Relaxed crystal structures

LiC5 (C2/m), relaxed in r2SCAN:
{"group": "C2/m", "cell": {"a": 12.475, "b": 4.314, "c": 6.218, "beta": 143.5}, "sites": [["Li", "4i", 0.3824, 0, 0.4977], ["C", "4g", 0, 0.3332, 0], ["C", "8j", 0.1986, 0.3329, -0.0032], ["C", "8j", 0.4025, 0.3336, 0.0058]]}

LiC5 (C2/m), relaxed in r2SCAN:
{"group": "C2/m", "cell": {"a": 12.474, "b": 4.314, "c": 4.474, "beta": 124.31}, "sites": [["Li", "4i", 0.1165, 0, 0.4979], ["C", "4g", 0, 0.334, 0], ["C", "8j", 0.1991, 0.3336, -0.005], ["C", "8j", 0.4014, 0.3326, 0.007]]}

LiC5 (Cmmm), relaxed in r2SCAN:
{"group": "Cmmm", "cell": {"a": 12.477, "b": 4.318, "c": 3.738}, "sites": [["Li", "4h", 0.1673, 0, 0.5], ["C", "4i", 0, 0.3358, 0], ["C", "8p", 0.1995, 0.3331, 0], ["C", "8p", 0.4011, 0.3321, 0]]}

Li2BC11 (Pmm2), relaxed in r2SCAN:
{"group": "Pmm2", "cell": {"a": 3.735, "b": 7.531, "c": 4.359}, "sites": [["Li", "1c", 0.5, 0, 0], ["Li", "1d", 0.5, 0.5, 0.518], ["B", "1a", 0, 0, 0.3517], ["C", "1a", 0, 0, 0.6968], ["C", "2g", 0, 0.1728, 0.1794], ["C", "2g", 0, 0.169, 0.8512], ["C", "2g", 0, 0.3356, 0.347], ["C", "2g", 0, 0.334, 0.6785], ["C", "1b", 0, 0.5, 0.1796], ["C", "1b", 0, 0.5, 0.8482]]}

Li2B3C13 (P-6m2), relaxed in r2SCAN:
{"group": "P-6m2", "cell": {"a": 5.103, "c": 7.555}, "sites": [["Li", "2g", 0, 0, 0.2446], ["B", "1c", "1/3", "2/3", 0], ["B", "1e", "2/3", "1/3", 0], ["C", "3j", 0.1611, 0.8389, 0], ["C", "3j", 0.8389, 0.1611, 0], ["B", "1d", "1/3", "2/3", 0.5], ["C", "1f", "2/3", "1/3", 0.5], ["C", "3k", 0.1628, 0.8372, 0.5], ["C", "3k", 0.8345, 0.1655, 0.5]]}

Ti3C2H (P-3m1), relaxed in r2SCAN:
{"group": "P-3m1", "cell": {"a": 3.084, "c": 7.317}, "sites": [["Ti", "2d", "1/3", "2/3", 0.1796], ["Ti", "1b", 0, 0, 0.5], ["C", "2d", "1/3", "2/3", 0.6753], ["H", "1a", 0, 0, 0]]}

LiC5 (C2/m), relaxed in r2SCAN:
{"group": "C2/m", "cell": {"a": 12.475, "b": 4.315, "c": 7.786, "beta": 108.46}, "sites": [["Li", "4i", 0.0344, 0, 0.2486], ["Li", "4i", 0.2681, 0, 0.2508], ["C", "4g", 0, 0.3339, 0], ["C", "8j", 0.2007, 0.3336, 0.0028], ["C", "8j", 0.3993, 0.3325, -0.0036], ["C", "4h", 0, 0.1668, 0.5], ["C", "8j", 0.0993, 0.3336, 0.4972], ["C", "8j", 0.3004, 0.333, 0.5015]]}
